Relaxed structures from a DFT study of AlH2Cp adsorbed on Al-terminated γ-TiAl(110)

They can include metastable forms and reference structures, such as a clean host or a free molecule. Learned potentials proposed many of the starting structures, and made any amorphous part.

A slab (Al49C5H7Ti36), relaxed in rev-vdW-DF2 with the first 48 atoms held:
97
Lattice="12.1905 0 0 -4.0635 11.2331 0 0 0 25" pbc="T T F"
Al 0 1.404 6
Al 4.064 1.404 6
Al 8.127 1.404 6
Al 0 4.212 6
Al 4.064 4.212 6
Al 8.127 4.212 6
Al 0 7.021 6
Al 4.064 7.021 6
Al 8.127 7.021 6
Al 0 9.829 6
Al 4.064 9.829 6
Al 8.127 9.829 6
Ti 2.032 0 7.404
Ti 6.095 0 7.404
Ti 10.159 0 7.404
Ti 2.032 2.808 7.404
Ti 6.095 2.808 7.404
Ti 10.159 2.808 7.404
Ti -2.032 5.617 7.404
Ti 2.032 5.617 7.404
Ti 6.095 5.617 7.404
Ti -2.032 8.425 7.404
Ti 2.032 8.425 7.404
Ti 6.095 8.425 7.404
Al 0 1.404 8.808
Al 4.064 1.404 8.808
Al 8.127 1.404 8.808
Al 0 4.212 8.808
Al 4.064 4.212 8.808
Al 8.127 4.212 8.808
Al 0 7.021 8.808
Al 4.064 7.021 8.808
Al 8.127 7.021 8.808
Al 0 9.829 8.808
Al 4.064 9.829 8.808
Al 8.127 9.829 8.808
Ti 2.032 0 10.212
Ti 6.095 0 10.212
Ti 10.159 0 10.212
Ti 2.032 2.808 10.212
Ti 6.095 2.808 10.212
Ti 10.159 2.808 10.212
Ti -2.032 5.617 10.212
Ti 2.032 5.617 10.212
Ti 6.095 5.617 10.212
Ti -2.032 8.425 10.212
Ti 2.032 8.425 10.212
Ti 6.095 8.425 10.212
Al -0.003 1.406 11.633
Al 4.062 1.405 11.636
Al 8.136 1.401 11.648
Al 0.002 4.215 11.634
Al 4.061 4.208 11.634
Al 8.127 4.21 11.633
Al -0.001 7.026 11.636
Al 4.064 7.02 11.631
Al 8.127 7.02 11.633
Al -0.001 9.826 11.636
Al 4.073 9.834 11.647
Al 8.124 9.827 11.632
Ti 2.024 -0.001 13.034
Ti 10.182 2.811 13.035
Ti -2.027 5.614 13.039
Ti 2.032 5.622 13.04
Ti 6.087 5.613 13.033
Ti 6.114 8.422 13.03
Ti 6.082 0 13.059
Ti 10.204 0.002 13.095
Ti 2.017 2.806 13.053
Ti 6.098 2.801 13.063
Ti -2.051 8.427 13.055
Ti 2.042 8.431 13.064
Al 8.131 4.221 14.347
Al 4.071 7.008 14.35
Al 0.006 1.413 14.443
Al 4.054 1.399 14.369
Al 0.004 4.222 14.361
Al 4.057 4.206 14.357
Al -0.003 7.029 14.356
Al 8.125 7.014 14.36
Al -0.008 9.831 14.367
Al 8.127 9.818 14.438
Al 8.047 1.454 14.482
Al 3.984 9.783 14.481
Al 9.824 0.001 15.73
H 8.57 1.212 16.146
H 4.512 10.017 16.144
H 1.572 1.417 16.815
H -2.433 9.954 16.816
C 0.72 0.768 17.008
C -3.311 10.566 17.015
C 11.631 1.182 17.38
C 7.62 10.098 17.388
H 11.293 2.209 17.508
H 7.33 9.057 17.524
C 10.813 0.005 17.584
H 5.87 11.221 18.233

A slab (Al49C5H7Ti36), relaxed in rev-vdW-DF2 with the first 48 atoms held:
97
Lattice="12.1905 0 0 -4.0635 11.2331 0 0 0 25" pbc="T T F"
Al 0 1.404 6
Al 4.064 1.404 6
Al 8.127 1.404 6
Al 0 4.212 6
Al 4.064 4.212 6
Al 8.127 4.212 6
Al 0 7.021 6
Al 4.064 7.021 6
Al 8.127 7.021 6
Al 0 9.829 6
Al 4.064 9.829 6
Al 8.127 9.829 6
Ti 2.032 0 7.404
Ti 6.095 0 7.404
Ti 10.159 0 7.404
Ti 2.032 2.808 7.404
Ti 6.095 2.808 7.404
Ti 10.159 2.808 7.404
Ti -2.032 5.617 7.404
Ti 2.032 5.617 7.404
Ti 6.095 5.617 7.404
Ti -2.032 8.425 7.404
Ti 2.032 8.425 7.404
Ti 6.095 8.425 7.404
Al 0 1.404 8.808
Al 4.064 1.404 8.808
Al 8.127 1.404 8.808
Al 0 4.212 8.808
Al 4.064 4.212 8.808
Al 8.127 4.212 8.808
Al 0 7.021 8.808
Al 4.064 7.021 8.808
Al 8.127 7.021 8.808
Al 0 9.829 8.808
Al 4.064 9.829 8.808
Al 8.127 9.829 8.808
Ti 2.032 0 10.212
Ti 6.095 0 10.212
Ti 10.159 0 10.212
Ti 2.032 2.808 10.212
Ti 6.095 2.808 10.212
Ti 10.159 2.808 10.212
Ti -2.032 5.617 10.212
Ti 2.032 5.617 10.212
Ti 6.095 5.617 10.212
Ti -2.032 8.425 10.212
Ti 2.032 8.425 10.212
Ti 6.095 8.425 10.212
Al -0.001 1.405 11.636
Al 4.073 1.401 11.648
Al 8.124 1.406 11.633
Al -0.003 4.208 11.634
Al 4.064 4.21 11.632
Al 8.129 4.215 11.634
Al 0 7.02 11.631
Al 4.064 7.019 11.633
Al 8.127 7.026 11.636
Al 0.01 9.833 11.647
Al 4.061 9.827 11.632
Al 8.126 9.826 11.636
Ti 6.118 2.811 13.035
Ti -2.032 5.622 13.04
Ti 2.024 5.613 13.032
Ti 6.1 5.614 13.039
Ti 2.052 8.422 13.031
Ti 6.088 11.232 13.034
Ti 2.018 -0.001 13.059
Ti 6.141 0.001 13.095
Ti 2.034 2.801 13.063
Ti 10.145 2.806 13.054
Ti -2.022 8.431 13.064
Ti 6.076 8.427 13.055
Al 4.068 4.222 14.347
Al 0.007 7.008 14.35
Al -0.008 1.399 14.369
Al 8.132 1.413 14.438
Al -0.006 4.206 14.357
Al 8.131 4.221 14.362
Al 4.061 7.013 14.358
Al 8.124 7.029 14.357
Al 4.064 9.817 14.443
Al 8.118 9.831 14.368
Al 3.983 1.454 14.481
Al -0.079 9.784 14.481
Al 5.761 0.004 15.73
H 4.508 1.215 16.146
H 0.447 10.02 16.145
H 9.754 1.293 16.818
H 5.641 9.83 16.814
C 8.877 0.678 17.015
C 4.787 10.476 17.008
C 7.616 1.142 17.388
C 3.509 10.057 17.379
H 7.322 2.181 17.524
H 3.175 9.029 17.507
C 2.686 11.231 17.584
H 5.871 0.012 18.233

A slab (Al49C5H7Ti36), relaxed in rev-vdW-DF2 with the first 48 atoms held:
97
Lattice="12.1905 0 0 -4.0635 11.2331 0 0 0 25" pbc="T T F"
Al 0 1.404 6
Al 4.064 1.404 6
Al 8.127 1.404 6
Al 0 4.212 6
Al 4.064 4.212 6
Al 8.127 4.212 6
Al 0 7.021 6
Al 4.064 7.021 6
Al 8.127 7.021 6
Al 0 9.829 6
Al 4.064 9.829 6
Al 8.127 9.829 6
Ti 2.032 0 7.404
Ti 6.095 0 7.404
Ti 10.159 0 7.404
Ti 2.032 2.808 7.404
Ti 6.095 2.808 7.404
Ti 10.159 2.808 7.404
Ti -2.032 5.617 7.404
Ti 2.032 5.617 7.404
Ti 6.095 5.617 7.404
Ti -2.032 8.425 7.404
Ti 2.032 8.425 7.404
Ti 6.095 8.425 7.404
Al 0 1.404 8.808
Al 4.064 1.404 8.808
Al 8.127 1.404 8.808
Al 0 4.212 8.808
Al 4.064 4.212 8.808
Al 8.127 4.212 8.808
Al 0 7.021 8.808
Al 4.064 7.021 8.808
Al 8.127 7.021 8.808
Al 0 9.829 8.808
Al 4.064 9.829 8.808
Al 8.127 9.829 8.808
Ti 2.032 0 10.212
Ti 6.095 0 10.212
Ti 10.159 0 10.212
Ti 2.032 2.808 10.212
Ti 6.095 2.808 10.212
Ti 10.159 2.808 10.212
Ti -2.032 5.617 10.212
Ti 2.032 5.617 10.212
Ti 6.095 5.617 10.212
Ti -2.032 8.425 10.212
Ti 2.032 8.425 10.212
Ti 6.095 8.425 10.212
Al 0.007 1.419 11.632
Al 4.056 1.409 11.634
Al 8.126 1.381 11.633
Al 0.008 4.226 11.643
Al 4.059 4.231 11.648
Al 8.133 4.183 11.611
Al 0 7.022 11.65
Al 8.128 7.015 11.603
Al -0.006 9.82 11.634
Al 4.053 9.811 11.642
Al 8.128 9.847 11.611
Al 4.068 7.027 11.667
Ti 2.024 0.024 13.032
Ti 10.195 0.001 13.05
Ti 6.109 2.78 13.03
Ti 10.152 2.788 13.037
Ti 6.179 5.579 13.017
Ti 10.104 5.596 13.014
Ti -2.093 8.437 12.988
Ti 6.167 8.426 13.037
Ti 1.993 11.211 13.022
Ti 2.036 2.852 13.059
Ti 2.026 5.673 13.149
Ti 1.989 8.415 13.212
Al -0.036 4.226 14.35
Al 4.166 9.816 14.325
Al 0.008 1.427 14.361
Al 4.061 1.404 14.359
Al 8.115 1.364 14.35
Al 4.107 4.215 14.351
Al 8.136 4.171 14.359
Al -0.252 7.013 14.419
Al 8.141 7.01 14.363
Al -0.088 9.838 14.373
Al 8.15 9.844 14.356
Al 4.41 6.945 14.505
H 2.557 8.998 14.906
Al 2.13 7.25 15.594
H 3.823 7.188 16.143
H -1.825 8.35 16.912
C -0.769 8.211 17.138
H -0.573 5.997 17.196
C -0.113 6.983 17.233
C 0.175 9.257 17.364
H -0.046 10.323 17.372
C 1.289 7.244 17.518
C 1.417 8.681 17.63
H 2.335 9.212 17.879
H 1.943 6.534 18.033

A slab (Al49C5H7Ti36), relaxed in rev-vdW-DF2 with the first 48 atoms held:
97
Lattice="12.1905 0 0 -4.0635 11.2331 0 0 0 25" pbc="T T F"
Al 0 1.404 6
Al 4.064 1.404 6
Al 8.127 1.404 6
Al 0 4.212 6
Al 4.064 4.212 6
Al 8.127 4.212 6
Al 0 7.021 6
Al 4.064 7.021 6
Al 8.127 7.021 6
Al 0 9.829 6
Al 4.064 9.829 6
Al 8.127 9.829 6
Ti 2.032 0 7.404
Ti 6.095 0 7.404
Ti 10.159 0 7.404
Ti 2.032 2.808 7.404
Ti 6.095 2.808 7.404
Ti 10.159 2.808 7.404
Ti -2.032 5.617 7.404
Ti 2.032 5.617 7.404
Ti 6.095 5.617 7.404
Ti -2.032 8.425 7.404
Ti 2.032 8.425 7.404
Ti 6.095 8.425 7.404
Al 0 1.404 8.808
Al 4.064 1.404 8.808
Al 8.127 1.404 8.808
Al 0 4.212 8.808
Al 4.064 4.212 8.808
Al 8.127 4.212 8.808
Al 0 7.021 8.808
Al 4.064 7.021 8.808
Al 8.127 7.021 8.808
Al 0 9.829 8.808
Al 4.064 9.829 8.808
Al 8.127 9.829 8.808
Ti 2.032 0 10.212
Ti 6.095 0 10.212
Ti 10.159 0 10.212
Ti 2.032 2.808 10.212
Ti 6.095 2.808 10.212
Ti 10.159 2.808 10.212
Ti -2.032 5.617 10.212
Ti 2.032 5.617 10.212
Ti 6.095 5.617 10.212
Ti -2.032 8.425 10.212
Ti 2.032 8.425 10.212
Ti 6.095 8.425 10.212
Al 0.003 1.401 11.632
Al 4.056 1.387 11.645
Al 8.131 1.427 11.626
Al 0.012 4.212 11.627
Al 4.052 4.192 11.624
Al 8.136 4.229 11.646
Al 0.002 7.038 11.635
Al 4.061 7.022 11.618
Al 4.071 9.835 11.618
Al 8.112 9.818 11.627
Al 8.124 7.006 11.657
Al 0.001 9.828 11.651
Ti 6.157 0.017 13.036
Ti 10.137 0.025 13.015
Ti 10.194 2.834 13.027
Ti 2.052 5.617 13.014
Ti 6.009 5.606 13.046
Ti 2.081 8.438 13.037
Ti 6.075 8.409 13.046
Ti 2.023 2.778 13.051
Ti 6.078 2.816 13.06
Ti -1.949 5.631 13.072
Ti -2.057 8.42 13.096
Ti -2.074 11.181 13.084
Al 8.104 4.246 14.329
Al 0.102 9.835 14.35
Al -0.027 1.411 14.356
Al 4.063 1.368 14.352
Al 8.149 1.446 14.354
Al 0.048 4.217 14.42
Al 4.027 4.191 14.368
Al 4.052 7.021 14.368
Al 0.104 7.06 14.393
H -2.372 9.801 14.396
Al 4.08 9.843 14.357
Al 7.959 9.846 14.381
Al 7.927 7.042 14.502
Al 10.004 5.998 15.605
H 8.586 6.949 16.148
H 1.434 4.132 16.894
C 0.569 4.769 17.076
H 1.482 6.821 17.073
C 0.599 6.194 17.187
H -1.083 3.299 17.322
C -0.736 4.331 17.317
C -0.688 6.64 17.501
C -1.568 5.482 17.552
H -0.984 7.667 17.714
H 9.673 5.457 18.09

A slab (Al49C5H7Ti36), relaxed in rev-vdW-DF2 with the first 48 atoms held:
97
Lattice="12.1905 0 0 -4.0635 11.2331 0 0 0 25" pbc="T T F"
Al 0 1.404 6
Al 4.064 1.404 6
Al 8.127 1.404 6
Al 0 4.212 6
Al 4.064 4.212 6
Al 8.127 4.212 6
Al 0 7.021 6
Al 4.064 7.021 6
Al 8.127 7.021 6
Al 0 9.829 6
Al 4.064 9.829 6
Al 8.127 9.829 6
Ti 2.032 0 7.404
Ti 6.095 0 7.404
Ti 10.159 0 7.404
Ti 2.032 2.808 7.404
Ti 6.095 2.808 7.404
Ti 10.159 2.808 7.404
Ti -2.032 5.617 7.404
Ti 2.032 5.617 7.404
Ti 6.095 5.617 7.404
Ti -2.032 8.425 7.404
Ti 2.032 8.425 7.404
Ti 6.095 8.425 7.404
Al 0 1.404 8.808
Al 4.064 1.404 8.808
Al 8.127 1.404 8.808
Al 0 4.212 8.808
Al 4.064 4.212 8.808
Al 8.127 4.212 8.808
Al 0 7.021 8.808
Al 4.064 7.021 8.808
Al 8.127 7.021 8.808
Al 0 9.829 8.808
Al 4.064 9.829 8.808
Al 8.127 9.829 8.808
Ti 2.032 0 10.212
Ti 6.095 0 10.212
Ti 10.159 0 10.212
Ti 2.032 2.808 10.212
Ti 6.095 2.808 10.212
Ti 10.159 2.808 10.212
Ti -2.032 5.617 10.212
Ti 2.032 5.617 10.212
Ti 6.095 5.617 10.212
Ti -2.032 8.425 10.212
Ti 2.032 8.425 10.212
Ti 6.095 8.425 10.212
Al 0.006 1.41 11.626
Al 4.072 1.411 11.641
Al 8.117 1.384 11.636
Al -0.005 4.205 11.623
Al 4.068 4.23 11.645
Al 8.124 4.201 11.629
Al -0.024 7.016 11.606
Al 8.141 7.012 11.616
Al 0.001 9.84 11.627
Al 8.141 9.84 11.618
Al 4.059 7.035 11.663
Al 4.056 9.804 11.67
Ti 2.034 0.029 13.031
Ti 2.037 2.834 13.048
Ti 10.153 2.789 13.021
Ti 1.968 5.63 13.027
Ti 10.162 5.596 13.023
Ti -2.028 8.429 13.002
Ti 6.104 2.808 13.059
Ti 6.15 5.635 13.06
Ti 1.906 8.389 13.134
Ti 6.215 8.425 13.054
Ti 2.002 11.202 13.088
Ti 6.132 11.224 13.051
Al 8.137 1.402 14.337
Al -0.038 4.197 14.344
H 1.614 6.963 14.319
Al 4.132 7.06 14.347
Al 0.008 1.416 14.352
Al 4.048 1.429 14.374
Al 8.151 4.203 14.354
Al 4.062 4.27 14.351
Al 8.185 7.016 14.366
Al 8.176 9.843 14.366
Al -0.132 9.857 14.397
Al -0.217 7.007 14.501
Al 4.274 9.847 14.471
Al 2.18 9.002 15.637
H 3.601 9.874 16.15
H -1.296 6.762 16.91
H 1.272 5.975 17.11
C -0.434 7.414 17.055
C 0.898 6.993 17.21
C -0.497 8.82 17.299
H -1.396 9.431 17.261
C 1.699 8.137 17.521
C 0.79 9.271 17.609
H 1.065 10.279 17.92
H 2.687 8.093 17.983

A slab (Al49C5H7Ti36), relaxed in rev-vdW-DF2 with the first 48 atoms held:
97
Lattice="12.1905 0 0 -4.0635 11.2331 0 0 0 25" pbc="T T F"
Al 0 1.404 6
Al 4.064 1.404 6
Al 8.127 1.404 6
Al 0 4.212 6
Al 4.064 4.212 6
Al 8.127 4.212 6
Al 0 7.021 6
Al 4.064 7.021 6
Al 8.127 7.021 6
Al 0 9.829 6
Al 4.064 9.829 6
Al 8.127 9.829 6
Ti 2.032 0 7.404
Ti 6.095 0 7.404
Ti 10.159 0 7.404
Ti 2.032 2.808 7.404
Ti 6.095 2.808 7.404
Ti 10.159 2.808 7.404
Ti -2.032 5.617 7.404
Ti 2.032 5.617 7.404
Ti 6.095 5.617 7.404
Ti -2.032 8.425 7.404
Ti 2.032 8.425 7.404
Ti 6.095 8.425 7.404
Al 0 1.404 8.808
Al 4.064 1.404 8.808
Al 8.127 1.404 8.808
Al 0 4.212 8.808
Al 4.064 4.212 8.808
Al 8.127 4.212 8.808
Al 0 7.021 8.808
Al 4.064 7.021 8.808
Al 8.127 7.021 8.808
Al 0 9.829 8.808
Al 4.064 9.829 8.808
Al 8.127 9.829 8.808
Ti 2.032 0 10.212
Ti 6.095 0 10.212
Ti 10.159 0 10.212
Ti 2.032 2.808 10.212
Ti 6.095 2.808 10.212
Ti 10.159 2.808 10.212
Ti -2.032 5.617 10.212
Ti 2.032 5.617 10.212
Ti 6.095 5.617 10.212
Ti -2.032 8.425 10.212
Ti 2.032 8.425 10.212
Ti 6.095 8.425 10.212
Al -0.002 1.41 11.62
Al 4.059 1.391 11.64
Al 8.125 1.4 11.643
Al 0.004 4.225 11.631
Al 4.059 4.202 11.635
Al 8.128 4.206 11.635
Al 0.003 7.034 11.642
Al 4.071 7.016 11.627
Al 8.121 7.011 11.632
Al 0.002 9.829 11.649
Al 4.086 9.837 11.626
Al 8.116 9.816 11.624
Ti 2.009 2.8 13.046
Ti 6.077 2.791 13.045
Ti 10.194 2.819 13.035
Ti 2.036 5.63 13.045
Ti 6.094 5.588 13.036
Ti 2.086 8.43 13.026
Ti -2.1 11.223 13.03
Ti 6.126 11.224 13.034
Ti -2.031 5.63 13.051
Ti -2.083 8.424 13.062
Ti 6.081 8.415 13.052
Ti 2.039 11.222 13.108
H 2.55 9.818 14.183
Al 8.22 1.422 14.34
Al 4.053 4.195 14.345
Al -0.005 1.406 14.361
Al 3.988 1.384 14.403
Al 0.007 4.234 14.361
Al 8.132 4.199 14.351
Al 4.085 6.995 14.362
Al 8.107 7.001 14.363
Al 0.012 7.06 14.353
Al -0.108 9.824 14.379
Al 8.101 9.817 14.376
Al 4.347 9.8 14.636
Al 2.207 11.183 15.701
H 3.528 10.021 16.184
H 2.651 1.58 16.881
C 3.555 1.019 17.116
H 5.107 2.615 17.238
C 4.831 1.565 17.315
H -1.278 10.153 17.268
C -0.443 10.847 17.349
C 5.734 0.495 17.646
C 0.871 10.512 17.684
H 1.24 9.525 17.957
H 6.693 0.625 18.154
